Relaxed structures from a DFT study of a Ge dangling bond (backed by three O) near the interface of GeO2 on Ge(001)

They can include metastable forms and reference structures, such as a clean host or a free molecule. Learned potentials proposed many of the starting structures, and made any amorphous part.

A reaction's end (Ge124H8O64), relaxed in HSE06:
196
Lattice="11.3532 0 0 0 11.3532 0 0.4811 -0.3806 28.5721" pbc="T T T"
O 10.704 10.085 0.001
O 5.059 4.819 0.143
H 4.297 9.356 0.065
H 10.714 1.218 0.271
H 9.993 1.317 0.427
O 5.763 0.53 0.532
O 3.181 2.847 0.846
O 8.611 8.236 0.817
H 11.128 5.454 1.023
Ge 7.126 1.372 1.307
Ge 1.996 7.468 1.272
Ge 2.009 1.655 1.442
Ge 9.805 9.443 1.378
Ge 4.285 4.052 1.534
Ge 3.844 9.191 1.5
Ge 10.183 4.387 1.577
Ge 7.456 7.14 1.667
Ge 8.597 11.213 2.614
Ge 0.195 2.753 2.749
Ge 2.929 5.665 2.731
Ge 0.191 8.372 2.734
Ge 3.042 11.184 2.74
Ge 5.877 2.778 2.864
Ge 5.731 8.377 2.857
Ge 8.726 5.614 3.053
Ge 10.07 1.268 4.072
Ge 4.472 1.25 4.196
Ge 1.559 4.204 4.188
Ge 1.521 9.877 4.179
Ge 7.196 9.879 4.159
Ge 7.253 4.16 4.322
Ge 4.391 6.92 4.267
Ge 10.211 7.028 4.319
Ge 3.011 2.732 5.546
Ge 8.713 2.686 5.598
Ge 2.967 8.423 5.591
Ge 8.67 8.469 5.575
Ge 0.097 11.26 5.592
Ge 5.801 5.545 5.703
Ge 0.207 5.562 5.705
Ge 5.862 11.252 5.669
Ge 1.557 1.335 6.968
Ge 10.101 4.125 7.04
Ge 7.262 7.027 7.001
Ge 4.406 9.819 7.023
Ge 10.059 9.851 7.05
Ge 7.29 1.312 7.06
Ge 4.391 4.105 7.069
Ge 1.609 7.002 7.077
Ge 2.973 -0.091 8.387
Ge 0.175 2.722 8.447
Ge 8.664 5.583 8.399
Ge 5.84 8.412 8.443
Ge 11.493 8.41 8.443
Ge 8.674 -0.099 8.499
Ge 5.846 2.714 8.459
Ge 3.007 5.563 8.486
Ge 4.389 1.297 9.837
Ge 7.261 4.179 9.832
Ge 1.585 9.835 9.822
Ge 10.122 1.316 9.887
Ge 1.574 4.135 9.889
Ge 4.449 6.985 9.879
Ge 10.068 6.978 9.851
Ge 7.236 9.826 9.892
Ge 8.698 2.791 11.237
Ge 3.015 8.437 11.246
Ge 0.193 -0.133 11.27
Ge 5.769 -0.118 11.271
Ge 3.013 2.714 11.294
Ge 5.846 5.547 11.289
Ge 11.487 5.562 11.267
Ge 8.66 8.39 11.29
Ge 7.195 1.395 12.556
Ge 1.583 7.004 12.615
Ge 1.623 1.249 12.706
Ge 4.416 4.149 12.723
Ge 10.1 4.158 12.73
Ge 7.235 6.968 12.714
Ge 10.125 9.805 12.673
Ge 4.378 9.831 12.754
Ge 8.62 -0.033 13.869
Ge 5.843 2.716 14.124
Ge 11.566 2.681 14.064
Ge 2.957 5.6 14.064
Ge 8.678 5.598 14.144
Ge 5.779 8.366 14.128
Ge 11.582 8.377 14.102
Ge 2.987 -0.126 14.257
Ge 7.306 9.865 15.292
Ge 10.061 1.245 15.352
Ge 1.619 4.114 15.472
Ge 7.256 4.157 15.537
Ge 10.181 6.962 15.54
Ge 4.511 1.26 15.628
Ge 4.271 7.015 15.589
Ge 1.554 9.758 15.698
Ge 9.169 8.949 16.533
Ge 10.898 10.76 16.693
Ge 8.936 2.874 16.761
Ge 5.64 5.452 16.845
Ge 3.327 3.028 16.889
Ge 11.341 5.255 16.871
Ge 6.01 11.124 16.883
O 10.07 4.104 17.275
Ge 2.943 8.374 17.251
O 4.501 4.234 17.462
H 6.895 0.619 17.796
O 6.381 6.43 18.132
O 8.419 8.818 18.14
H 0.582 5.596 18.216
O 10.867 0.121 18.325
O 8.464 2.152 18.308
O 2.527 2.459 18.36
Ge 4.68 9.714 18.362
O 2.088 7.369 18.513
O 3.93 11.047 19.246
O 10.665 7.455 19.291
O 6.777 3.924 19.527
Ge 9.207 8.386 19.627
O 5.517 8.733 19.581
O 1.131 9.64 19.63
Ge 6.366 7.217 19.694
Ge 0.956 7.914 19.745
Ge 8.261 3.015 19.802
Ge 11.145 10.737 19.872
Ge 2.631 2.954 20.028
O 9.668 3.958 20.183
O 3.86 4.173 20.199
O 7.961 7.465 20.401
O 1.14 3.722 20.464
O 9.755 9.827 20.454
Ge 5.509 4.417 20.648
Ge 3.994 0.211 20.896
O 11.664 0.63 20.93
O 5.638 6.138 20.87
O 2.953 1.589 21.053
O 8.023 1.911 21.125
O 5.626 0.676 21.288
Ge 10.981 3.791 21.318
O 1.217 7.46 21.407
O 3.536 10.232 21.91
Ge 6.551 1.927 22.063
O 5.856 3.528 22.104
O 10.929 5.275 22.197
O 10.701 2.563 22.513
Ge 11.39 0.97 22.623
O 5.695 8.387 22.558
Ge 0.442 6.652 22.759
Ge 4.465 9.492 23.181
O 10.473 10.949 23.169
O 1.453 1.022 23.635
O 3.413 3.006 23.634
O 10.472 7.487 23.603
O 6.893 1.599 23.714
O 7.719 6.387 23.663
Ge 6.14 7.156 23.739
O 1.751 6.249 23.842
O 4.704 6.13 23.951
H 3.973 3.654 24.07
O 3.284 8.613 24.119
O 5.109 10.799 24.135
O 7.998 10.405 24.39
Ge 3.218 6.92 24.531
Ge 6.637 0.131 24.588
Ge 2.156 2.294 24.591
Ge 9.242 6.66 24.573
Ge 9.627 10.987 24.692
O 0.954 3.505 24.927
O 9.612 1.326 25.036
O 10.006 5.188 25.117
O 6.09 8.218 25.137
H 9.864 1.693 25.897
O 2.878 1.592 26.019
Ge 11.22 4.303 26.001
O 8.748 7.586 25.984
O 10.233 9.974 25.951
O 6.544 0.617 26.259
O 3.112 6.632 26.255
O 1.633 10.361 26.337
Ge 7.121 7.987 26.504
O 0.585 7.798 26.666
O 10.397 3.028 26.903
Ge 11.59 9.483 26.895
Ge 2.723 0.18 27.008
O 0.804 5.168 27.204
O 6.388 6.619 27.283
O 4.243 10.724 27.301
Ge 1.738 6.66 27.365
O 6.936 9.423 27.473
Ge 5.973 10.9 27.495
O 8.174 4.461 27.667
Ge 9.32 3.287 28.282
Ge 6.954 5.45 28.449
O 1.921 0.607 28.494
O 8.44 1.781 28.534
